Relaxed structures: P-6m2 LiPd(10-11) on Immm Nb3B4(011)

7 cells of LiPd(10-11) on 4 of Nb3B4(011), with [1-10-1] along [100]; the film is strained by −0.5% and −1.0% in the plane and +0.9% along its normal. The learned potential PET-MAD placed the film on the substrate, for up to three pairs of terminations. DFT then relaxed up to 6 Å on each side of the interface, with the rest of the substrate held and the rest of the film rigid, and the same atoms of each slab alone.

The interface (64 B, 42 Li, 48 Nb and 42 Pd atoms), relaxed in r2SCAN+rVV10:
196
Lattice="-6.2822 0 0 0 -14.4508 0 0 0 38.4" pbc="T T F"
B -6.281 -13.467 7.105
B -3.14 -13.467 7.105
B -4.711 -12.615 7.133
B -1.57 -12.615 7.133
B -4.711 -6.242 7.105
B -1.57 -6.242 7.105
B -6.281 -5.39 7.133
B -3.14 -5.39 7.133
B -4.712 -10.925 7.527
B -1.571 -10.925 7.527
B -3.142 -3.7 7.527
B -0.001 -3.7 7.527
B -3.141 -10.097 7.85
B 0 -10.097 7.85
B -4.712 -2.872 7.85
B -1.571 -2.872 7.85
Nb -3.142 -7.444 8.225
Nb -0.001 -7.444 8.225
Nb -4.712 -0.218 8.225
Nb -1.571 -0.218 8.225
Nb -3.142 -12.169 8.993
Nb -0.001 -12.169 8.993
Nb -4.712 -4.944 8.993
Nb -1.571 -4.944 8.993
Nb -4.712 -9.643 9.474
Nb -1.571 -9.643 9.474
Nb -3.142 -2.418 9.474
Nb -0.001 -2.418 9.474
B -3.141 -14.394 10.064
B 0 -14.394 10.064
B -4.712 -7.169 10.064
B -1.571 -7.169 10.064
B -4.713 -13.46 10.283
B -1.572 -13.46 10.283
B -3.142 -6.235 10.283
B -0.001 -6.235 10.283
B -4.713 -11.674 10.734
B -1.571 -11.674 10.734
B -3.142 -4.449 10.734
B -0.001 -4.449 10.734
B -3.142 -10.739 10.957
B -0.001 -10.739 10.957
B -4.713 -3.514 10.957
B -1.572 -3.514 10.957
Nb -3.141 -8.243 11.519
Nb 0 -8.243 11.519
Nb -4.712 -1.018 11.519
Nb -1.57 -1.018 11.519
Nb -3.141 -12.945 12.116
Nb 0 -12.945 12.116
Nb -4.712 -5.72 12.116
Nb -1.571 -5.72 12.116
Nb -4.712 -10.411 12.71
Nb -1.571 -10.411 12.71
Nb -3.141 -3.185 12.71
Nb 0 -3.185 12.71
B -4.712 -7.911 13.296
B -1.571 -7.911 13.296
B -3.141 -0.686 13.296
B 0 -0.686 13.296
B -4.712 -14.2 13.515
B -1.571 -14.2 13.515
B -3.141 -6.975 13.515
B 0 -6.975 13.515
B -4.714 -12.449 13.938
B -1.574 -12.45 13.934
B -3.14 -5.224 13.929
B -0.001 -5.224 13.925
B -3.143 -11.514 14.147
B 0 -11.511 14.15
B -4.713 -4.287 14.14
B -1.571 -4.286 14.137
Nb -6.279 -9.01 14.738
Nb -3.14 -9.015 14.739
Nb -4.717 -1.779 14.742
Nb -1.575 -1.783 14.739
Nb -3.15 -13.708 15.347
Nb -0.006 -13.702 15.342
Nb -4.71 -6.481 15.325
Nb -1.57 -6.48 15.324
Nb -4.713 -11.157 15.944
Nb -1.576 -11.16 15.936
Nb -3.145 -3.927 15.918
Nb -0.001 -3.93 15.921
B -4.699 -8.686 16.538
B -1.567 -8.684 16.533
B -3.151 -1.463 16.543
B -0.013 -1.452 16.541
B -6.273 -7.746 16.739
B -3.137 -7.741 16.734
B -1.582 -0.517 16.747
B -4.726 -0.518 16.754
B -6.273 -5.987 17.106
B -3.146 -5.981 17.122
B -4.719 -13.203 17.165
B -1.589 -13.211 17.151
B -4.712 -5.045 17.336
B -1.575 -5.049 17.319
B -3.155 -12.269 17.373
B -0.002 -12.274 17.361
Nb -6.269 -9.805 17.921
Nb -4.75 -2.575 17.946
Nb -3.13 -9.765 17.998
Nb -1.568 -2.565 17.954
Nb -0.012 -14.4 18.448
Nb -1.56 -7.166 18.375
Nb -3.168 -0.007 18.428
Nb -4.711 -7.194 18.465
Nb -0.023 -4.79 19.042
Nb -3.13 -4.632 19.003
Nb -4.718 -11.932 19.094
Nb -1.572 -11.908 19.069
Li -1.279 -9.105 20.513
Pd -4.508 -8.956 20.466
Pd -3.389 -2.467 20.514
Li -6.183 -2.59 20.678
Li -1.535 -0.842 20.715
Pd -6.265 -6.871 20.842
Pd -5.107 -0.407 20.8
Li -2.946 -6.901 20.882
Li -3.208 -13.409 21.049
Pd -0.688 -12.933 21.218
Pd -2.862 -11.032 21.151
Pd -1.668 -4.714 21.18
Li -5.815 -10.733 21.277
Li -4.624 -4.629 21.305
Li -5.114 -13.145 22.834
Li -2.744 -8.986 22.779
Li -1.689 -2.788 22.801
Li -3.376 -0.846 22.843
Li -4.473 -6.953 22.875
Pd -6.185 -8.754 23.02
Pd -5.19 -2.539 23.049
Li -0.953 -11.022 23.103
Pd -1.686 -6.703 23.12
Li -6.245 -4.856 23.052
Pd -0.719 -0.489 23.115
Pd -2.555 -12.866 23.3
Pd -4.411 -10.807 23.321
Pd -3.422 -4.621 23.306
Li -0.622 -13.044 24.943
Li -5.133 -0.668 24.918
Li -2.537 -10.929 25.045
Li -4.315 -8.87 24.954
Li -6.102 -6.862 24.963
Li -1.584 -4.772 25.019
Li -3.369 -2.688 24.966
Pd -1.688 -8.546 25.191
Pd -0.756 -2.349 25.206
Pd -2.551 -0.296 25.249
Pd -4.378 -12.683 25.306
Pd -6.184 -10.582 25.311
Pd -3.48 -6.494 25.254
Pd -5.267 -4.404 25.282
Li -2.449 -12.821 27.041
Li -4.244 -10.757 27.041
Li -6.039 -8.692 27.041
Li -1.552 -6.628 27.041
Li -3.346 -4.563 27.041
Li -5.141 -2.499 27.041
Li -0.654 -0.435 27.041
Pd -6.179 -12.431 27.338
Pd -1.692 -10.367 27.338
Pd -3.487 -8.302 27.338
Pd -5.282 -6.238 27.338
Pd -0.794 -4.173 27.338
Pd -2.589 -2.109 27.338
Pd -4.384 -0.045 27.338
Li -4.294 -12.61 29.138
Li -6.089 -10.545 29.138
Li -1.602 -8.481 29.138
Li -3.397 -6.417 29.138
Li -5.192 -4.352 29.138
Li -0.705 -2.288 29.138
Li -2.499 -0.224 29.138
Pd -6.192 -14.254 29.395
Pd -1.705 -12.19 29.395
Pd -3.5 -10.126 29.395
Pd -5.295 -8.061 29.395
Pd -0.808 -5.997 29.395
Pd -2.603 -3.932 29.395
Pd -4.397 -1.868 29.395
Pd -1.76 -14.05 31.374
Li -6.136 -12.401 31.381
Pd -3.555 -11.985 31.374
Li -1.649 -10.337 31.381
Pd -5.35 -9.921 31.374
Li -3.444 -8.272 31.381
Pd -0.863 -7.856 31.374
Li -5.239 -6.208 31.381
Pd -2.658 -5.792 31.374
Li -0.751 -4.144 31.381
Pd -4.453 -3.728 31.374
Li -2.546 -2.079 31.381
Pd -6.248 -1.663 31.374
Li -4.341 -0.015 31.381

The slab of Immm Nb3B4(011) alone (64 B and 48 Nb atoms), relaxed in r2SCAN+rVV10:
112
Lattice="-6.2822 0 0 0 -14.4508 0 0 0 25.6" pbc="T T F"
B -6.281 -13.467 6.828
B -3.14 -13.467 6.828
B -4.711 -6.242 6.828
B -1.57 -6.242 6.828
B -4.711 -12.615 6.857
B -1.57 -12.615 6.857
B -6.281 -5.39 6.857
B -3.14 -5.39 6.857
B -4.712 -10.925 7.25
B -1.571 -10.925 7.25
B -3.142 -3.7 7.25
B -0.001 -3.7 7.25
B -3.141 -10.097 7.574
B 0 -10.097 7.574
B -4.712 -2.872 7.574
B -1.571 -2.872 7.574
Nb -3.142 -7.444 7.949
Nb -0.001 -7.444 7.949
Nb -4.712 -0.218 7.949
Nb -1.571 -0.218 7.949
Nb -3.142 -12.169 8.717
Nb -0.001 -12.169 8.717
Nb -4.712 -4.944 8.717
Nb -1.571 -4.944 8.717
Nb -4.712 -9.643 9.197
Nb -1.571 -9.643 9.197
Nb -3.142 -2.418 9.197
Nb -0.001 -2.418 9.197
B -3.141 -14.394 9.787
B 0 -14.394 9.787
B -4.712 -7.169 9.787
B -1.571 -7.169 9.787
B -4.713 -13.46 10.007
B -1.572 -13.46 10.007
B -3.142 -6.235 10.007
B -0.001 -6.235 10.007
B -4.713 -11.674 10.457
B -1.571 -11.674 10.457
B -3.142 -4.449 10.457
B -0.001 -4.449 10.457
B -3.142 -10.739 10.68
B -0.001 -10.739 10.68
B -4.713 -3.514 10.68
B -1.572 -3.514 10.68
Nb -3.141 -8.243 11.242
Nb 0 -8.243 11.242
Nb -4.712 -1.018 11.242
Nb -1.57 -1.018 11.242
Nb -3.141 -12.945 11.839
Nb 0 -12.945 11.839
Nb -4.712 -5.72 11.839
Nb -1.571 -5.72 11.839
Nb -4.712 -10.411 12.433
Nb -1.571 -10.411 12.433
Nb -3.141 -3.185 12.433
Nb 0 -3.185 12.433
B -4.712 -7.911 13.019
B -1.571 -7.911 13.019
B -3.141 -0.686 13.019
B 0 -0.686 13.019
B -4.712 -14.2 13.239
B -1.571 -14.2 13.239
B -3.141 -6.975 13.239
B 0 -6.975 13.239
B -4.712 -12.448 13.656
B -1.571 -12.448 13.656
B -3.141 -5.223 13.656
B 0 -5.223 13.656
B -3.141 -11.512 13.872
B 0 -11.512 13.872
B -4.712 -4.287 13.872
B -1.571 -4.287 13.872
Nb -3.141 -9.007 14.468
Nb 0 -9.007 14.468
Nb -4.712 -1.782 14.468
Nb -1.571 -1.782 14.468
Nb -3.141 -13.701 15.069
Nb 0 -13.701 15.069
Nb -4.712 -6.475 15.069
Nb -1.571 -6.475 15.069
Nb -4.712 -11.166 15.664
Nb -1.571 -11.166 15.664
Nb -3.141 -3.941 15.664
Nb 0 -3.941 15.664
B -4.712 -8.687 16.26
B -1.571 -8.687 16.26
B -3.141 -1.461 16.26
B 0 -1.461 16.26
B -3.141 -7.739 16.475
B 0 -7.739 16.475
B -4.712 -0.514 16.475
B -1.571 -0.514 16.476
B -4.712 -13.211 16.892
B -1.571 -13.211 16.892
B -3.141 -5.986 16.892
B 0 -5.986 16.892
B -3.141 -12.273 17.11
B 0 -12.273 17.11
B -4.712 -5.048 17.11
B -1.571 -5.048 17.11
Nb -3.141 -9.806 17.637
Nb 0 -9.806 17.637
Nb -4.712 -2.58 17.637
Nb -1.571 -2.581 17.637
Nb -3.141 -14.433 18.119
Nb 0 -14.433 18.119
Nb -4.712 -7.208 18.119
Nb -1.571 -7.208 18.119
Nb -4.712 -11.905 18.785
Nb -1.571 -11.904 18.785
Nb -3.141 -4.679 18.785
Nb 0 -4.679 18.785

The strained slab of P-6m2 LiPd(10-11) alone (42 Li and 42 Pd atoms), relaxed in r2SCAN+rVV10:
84
Lattice="-6.2822 0 0 0 -14.4508 0 0 0 24" pbc="T T F"
Li -3.301 -13.602 6.598
Li -5.096 -11.536 6.592
Li -0.609 -9.471 6.599
Li -2.403 -7.407 6.597
Li -4.197 -5.343 6.598
Li -5.992 -3.279 6.597
Li -1.505 -1.215 6.595
Pd -0.77 -13.198 7.203
Pd -2.565 -11.134 7.203
Pd -4.359 -9.069 7.204
Pd -6.152 -7.003 7.204
Pd -1.666 -4.939 7.204
Pd -3.461 -2.875 7.203
Pd -5.257 -0.811 7.203
Li -5.119 -13.339 8.833
Li -0.631 -11.276 8.833
Li -2.426 -9.212 8.835
Li -4.221 -7.147 8.835
Li -6.016 -5.083 8.835
Li -1.528 -3.018 8.834
Li -3.324 -0.954 8.835
Pd -2.609 -12.98 9.189
Pd -4.404 -10.915 9.188
Pd -6.199 -8.851 9.189
Pd -1.712 -6.787 9.188
Pd -3.506 -4.722 9.189
Pd -5.301 -2.658 9.189
Pd -0.814 -0.593 9.188
Li -0.679 -13.122 10.909
Li -2.474 -11.058 10.91
Li -4.268 -8.994 10.91
Li -6.064 -6.929 10.91
Li -1.576 -4.864 10.91
Li -3.371 -2.8 10.91
Li -5.166 -0.735 10.909
Pd -4.414 -12.733 11.26
Pd -6.209 -10.669 11.26
Pd -1.722 -8.604 11.261
Pd -3.516 -6.54 11.261
Pd -5.311 -4.475 11.261
Pd -0.824 -2.411 11.26
Pd -2.619 -0.346 11.261
Li -2.498 -12.89 13.013
Li -4.293 -10.826 13.013
Li -6.088 -8.761 13.013
Li -1.601 -6.697 13.013
Li -3.396 -4.632 13.013
Li -5.191 -2.568 13.013
Li -0.704 -0.504 13.013
Pd -6.228 -12.5 13.31
Pd -1.741 -10.436 13.31
Pd -3.536 -8.371 13.31
Pd -5.331 -6.307 13.31
Pd -0.844 -4.242 13.31
Pd -2.639 -2.178 13.31
Pd -4.433 -0.114 13.31
Li -4.344 -12.679 15.109
Li -6.139 -10.614 15.109
Li -1.651 -8.55 15.109
Li -3.446 -6.486 15.109
Li -5.241 -4.421 15.109
Li -0.754 -2.357 15.109
Li -2.549 -0.293 15.109
Pd -6.242 -14.324 15.367
Pd -1.755 -12.259 15.367
Pd -3.55 -10.195 15.367
Pd -5.344 -8.13 15.367
Pd -0.857 -6.066 15.367
Pd -2.652 -4.002 15.367
Pd -4.447 -1.937 15.367
Pd -1.81 -14.119 17.346
Pd -3.605 -12.054 17.346
Pd -5.399 -9.99 17.346
Pd -0.912 -7.925 17.346
Pd -2.707 -5.861 17.346
Pd -4.502 -3.797 17.346
Pd -0.015 -1.732 17.346
Li -6.185 -12.47 17.353
Li -1.698 -10.406 17.353
Li -3.493 -8.341 17.353
Li -5.288 -6.277 17.353
Li -0.801 -4.213 17.353
Li -2.596 -2.148 17.353
Li -4.391 -0.084 17.353

The interface (64 B, 42 Li, 48 Nb and 42 Pd atoms), relaxed in r2SCAN+rVV10:
196
Lattice="-6.2822 0 0 0 -14.4508 0 0 0 38.4" pbc="T T F"
Nb -4.711 -14.012 7.283
Nb -1.57 -14.012 7.283
Nb -3.141 -6.786 7.283
Nb 0 -6.786 7.283
Nb -3.141 -11.436 7.929
Nb 0 -11.436 7.929
Nb -4.712 -4.21 7.929
Nb -1.571 -4.21 7.929
Nb -4.712 -8.823 8.45
Nb -1.571 -8.823 8.45
Nb -3.142 -1.598 8.45
Nb -0.001 -1.598 8.45
B -3.142 -13.583 8.939
B -0.001 -13.583 8.939
B -4.712 -6.358 8.939
B -1.571 -6.358 8.939
B -4.713 -12.665 9.162
B -1.572 -12.665 9.162
B -3.142 -5.439 9.162
B -0.001 -5.439 9.162
B -4.713 -10.909 9.572
B -1.572 -10.909 9.572
B -3.143 -3.684 9.572
B -0.002 -3.684 9.572
B -3.143 -9.98 9.792
B -0.002 -9.98 9.792
B -4.714 -2.754 9.792
B -1.573 -2.754 9.792
Nb -3.141 -7.483 10.39
Nb 0 -7.483 10.39
Nb -4.712 -0.257 10.39
Nb -1.57 -0.257 10.39
Nb -3.141 -12.184 11.022
Nb 0 -12.184 11.022
Nb -4.712 -4.959 11.022
Nb -1.571 -4.959 11.022
Nb -4.713 -9.662 11.612
Nb -1.571 -9.662 11.612
Nb -3.142 -2.436 11.612
Nb -0.001 -2.436 11.612
B -3.141 -14.372 12.189
B 0 -14.372 12.189
B -4.712 -7.146 12.189
B -1.57 -7.146 12.189
B -4.713 -13.443 12.408
B -1.571 -13.443 12.408
B -3.142 -6.218 12.408
B -0.001 -6.218 12.408
B -4.712 -11.69 12.826
B -1.571 -11.69 12.826
B -3.141 -4.465 12.826
B 0 -4.465 12.826
B -3.141 -10.754 13.045
B 0 -10.754 13.045
B -4.712 -3.529 13.045
B -1.571 -3.529 13.045
Nb -3.141 -8.254 13.631
Nb 0 -8.254 13.631
Nb -4.712 -1.029 13.631
Nb -1.571 -1.029 13.631
Nb -3.141 -12.945 14.225
Nb 0 -12.945 14.225
Nb -4.712 -5.72 14.225
Nb -1.571 -5.72 14.225
Nb -4.721 -10.407 14.822
Nb -1.579 -10.409 14.825
Nb -6.28 -3.187 14.816
Nb -3.137 -3.19 14.818
B -4.712 -7.912 15.406
B -1.568 -7.909 15.412
B -3.137 -0.691 15.394
B -0.002 -0.686 15.391
B -4.722 -14.206 15.611
B -1.574 -14.206 15.614
B -6.277 -6.976 15.629
B -3.134 -6.981 15.635
B -4.727 -12.445 16.035
B -1.583 -12.442 16.041
B -6.274 -5.214 16.053
B -3.128 -5.217 16.057
B -3.166 -11.513 16.243
B -0.024 -11.503 16.253
B -4.7 -4.284 16.251
B -1.556 -4.279 16.257
Nb -0.006 -9.009 16.838
Nb -4.705 -1.787 16.826
Nb -1.562 -1.784 16.826
Nb -3.144 -9.013 16.861
Nb -3.154 -13.726 17.408
Nb -0.019 -13.715 17.396
Nb -4.693 -6.478 17.43
Nb -1.556 -6.497 17.436
Nb -4.74 -11.202 18.001
Nb -1.64 -11.191 18.012
Nb -6.251 -3.91 18.016
Nb -3.125 -3.921 18.013
B -4.699 -8.631 18.591
B -6.252 -1.391 18.577
B -3.14 -1.442 18.602
B -1.608 -8.633 18.7
B -6.263 -7.705 18.845
B -4.738 -0.525 18.787
B -1.566 -0.476 18.844
B -3.134 -7.745 18.965
B -4.747 -13.262 19.151
B -6.213 -5.992 19.166
B -1.589 -13.195 19.256
B -0.059 -12.309 19.337
B -3.075 -5.936 19.279
B -1.503 -5.03 19.301
B -3.196 -12.351 19.382
B -4.658 -5.054 19.395
Pd -0.045 -9.774 19.774
Pd -1.479 -2.363 19.891
Li -3.567 -10.153 20.055
Li -4.691 -2.428 20.07
Li -6.238 -14.423 20.428
Pd -3.197 -14.424 20.463
Li -1.232 -6.755 20.603
Li -5.051 -7.984 20.747
Pd -6.247 -4.583 20.891
Pd -4.976 -12.188 20.997
Li -1.493 -11.566 20.971
Li -2.744 -4.117 20.975
Pd -2.417 -8.566 21.059
Pd -3.939 -6.145 21.28
Li -6.088 -2.263 22.401
Li -1.443 -0.197 22.498
Li -3.089 -12.687 22.666
Li -4.894 -10.428 22.654
Li -0.439 -8.673 22.66
Pd -3.208 -1.981 22.722
Pd -5.005 -14.384 22.865
Li -2.174 -6.493 22.901
Li -4.327 -4.201 22.884
Pd -0.465 -12.3 23.093
Pd -2.336 -10.29 23.12
Pd -5.957 -6.179 23.102
Pd -1.452 -4.084 23.095
Pd -4.095 -8.167 23.165
Li -4.855 -12.504 24.715
Li -1.353 -2.117 24.693
Li -3.121 -0.156 24.706
Li -0.395 -10.444 24.803
Li -2.178 -8.374 24.817
Li -4.027 -6.216 24.79
Li -5.89 -4.163 24.838
Pd -5.028 -1.792 24.942
Pd -0.537 -14.199 25.027
Pd -2.337 -12.144 25.106
Pd -4.139 -10.056 25.129
Pd -5.94 -7.988 25.123
Pd -3.24 -3.802 25.099
Pd -1.438 -5.898 25.161
Li -4.904 -14.324 26.861
Li -0.417 -12.259 26.861
Li -2.212 -10.195 26.861
Li -4.007 -8.131 26.861
Li -5.802 -6.066 26.861
Li -1.314 -4.002 26.861
Li -3.109 -1.937 26.861
Pd -2.352 -13.934 27.158
Pd -4.147 -11.869 27.158
Pd -5.942 -9.805 27.158
Pd -1.454 -7.741 27.158
Pd -3.249 -5.676 27.158
Pd -5.044 -3.612 27.158
Pd -0.557 -1.547 27.158
Li -0.467 -14.113 28.957
Li -2.262 -12.048 28.957
Li -4.057 -9.984 28.957
Li -5.852 -7.92 28.957
Li -1.365 -5.855 28.957
Li -3.16 -3.791 28.957
Li -4.955 -1.726 28.957
Pd -4.16 -13.693 29.215
Pd -5.955 -11.629 29.215
Pd -1.468 -9.564 29.215
Pd -3.263 -7.5 29.215
Pd -5.058 -5.435 29.215
Pd -0.571 -3.371 29.215
Pd -2.365 -1.306 29.215
Li -2.309 -13.904 31.201
Pd -6.01 -13.488 31.194
Li -4.104 -11.84 31.201
Pd -1.523 -11.424 31.194
Li -5.899 -9.775 31.201
Pd -3.318 -9.359 31.194
Li -1.411 -7.711 31.201
Pd -5.113 -7.295 31.194
Li -3.207 -5.646 31.201
Pd -0.626 -5.23 31.194
Li -5.001 -3.582 31.201
Pd -2.421 -3.166 31.194
Li -0.514 -1.518 31.201
Pd -4.215 -1.102 31.194

The slab of Immm Nb3B4(011) alone (64 B and 48 Nb atoms), relaxed in r2SCAN+rVV10:
112
Lattice="-6.2822 0 0 0 -14.4508 0 0 0 25.6" pbc="T T F"
Nb -4.711 -14.012 6.823
Nb -1.57 -14.012 6.823
Nb -3.141 -6.786 6.823
Nb 0 -6.786 6.823
Nb -3.141 -11.436 7.468
Nb 0 -11.436 7.468
Nb -4.712 -4.21 7.468
Nb -1.571 -4.21 7.468
Nb -4.712 -8.823 7.989
Nb -1.571 -8.823 7.989
Nb -3.142 -1.598 7.989
Nb -0.001 -1.598 7.989
B -3.142 -13.583 8.478
B -0.001 -13.583 8.478
B -4.712 -6.358 8.478
B -1.571 -6.358 8.478
B -4.713 -12.665 8.702
B -1.572 -12.665 8.702
B -3.142 -5.439 8.702
B -0.001 -5.439 8.702
B -4.713 -10.909 9.112
B -1.572 -10.909 9.112
B -3.143 -3.684 9.112
B -0.002 -3.684 9.112
B -3.143 -9.98 9.331
B -0.002 -9.98 9.331
B -4.714 -2.754 9.331
B -1.573 -2.754 9.331
Nb -3.141 -7.483 9.929
Nb 0 -7.483 9.929
Nb -4.712 -0.257 9.929
Nb -1.57 -0.257 9.929
Nb -3.141 -12.184 10.561
Nb 0 -12.184 10.561
Nb -4.712 -4.959 10.561
Nb -1.571 -4.959 10.561
Nb -4.713 -9.662 11.151
Nb -1.571 -9.662 11.151
Nb -3.142 -2.436 11.151
Nb -0.001 -2.436 11.151
B -3.141 -14.372 11.728
B 0 -14.372 11.728
B -4.712 -7.146 11.728
B -1.57 -7.146 11.728
B -4.713 -13.443 11.947
B -1.571 -13.443 11.947
B -3.142 -6.218 11.947
B -0.001 -6.218 11.947
B -4.712 -11.69 12.365
B -1.571 -11.69 12.365
B -3.141 -4.465 12.365
B 0 -4.465 12.365
B -3.141 -10.754 12.585
B 0 -10.754 12.585
B -4.712 -3.529 12.585
B -1.571 -3.529 12.585
Nb -3.141 -8.254 13.171
Nb 0 -8.254 13.171
Nb -4.712 -1.029 13.171
Nb -1.571 -1.029 13.171
Nb -3.141 -12.945 13.765
Nb 0 -12.945 13.765
Nb -4.712 -5.72 13.765
Nb -1.571 -5.72 13.765
Nb -4.712 -10.411 14.367
Nb -1.571 -10.411 14.367
Nb -3.141 -3.186 14.367
Nb 0 -3.186 14.367
B -4.712 -7.913 14.926
B -1.571 -7.913 14.926
B -3.141 -0.688 14.926
B 0 -0.688 14.926
B -4.712 -14.206 15.152
B -1.571 -14.206 15.152
B -3.141 -6.981 15.152
B 0 -6.981 15.152
B -4.712 -12.423 15.592
B -1.571 -12.423 15.592
B -3.141 -5.197 15.592
B 0 -5.197 15.592
B -3.141 -11.497 15.822
B 0 -11.497 15.822
B -4.712 -4.271 15.822
B -1.571 -4.271 15.822
Nb -3.141 -9.017 16.394
Nb 0 -9.017 16.394
Nb -4.712 -1.792 16.394
Nb -1.571 -1.792 16.394
Nb -3.141 -13.702 16.869
Nb 0 -13.702 16.869
Nb -4.712 -6.476 16.869
Nb -1.571 -6.476 16.869
Nb -4.712 -11.193 17.669
Nb -1.571 -11.193 17.669
Nb -3.141 -3.967 17.669
Nb 0 -3.967 17.669
B -4.712 -8.539 18.03
B -1.571 -8.539 18.03
B -3.141 -1.314 18.03
B 0 -1.314 18.03
B -3.141 -7.725 18.375
B 0 -7.726 18.375
B -4.712 -0.5 18.375
B -1.571 -0.5 18.375
B -4.712 -13.266 18.739
B -1.571 -13.266 18.739
B -3.141 -6.041 18.739
B 0 -6.041 18.739
B -3.141 -12.413 18.767
B 0 -12.413 18.767
B -4.712 -5.188 18.767
B -1.571 -5.188 18.767
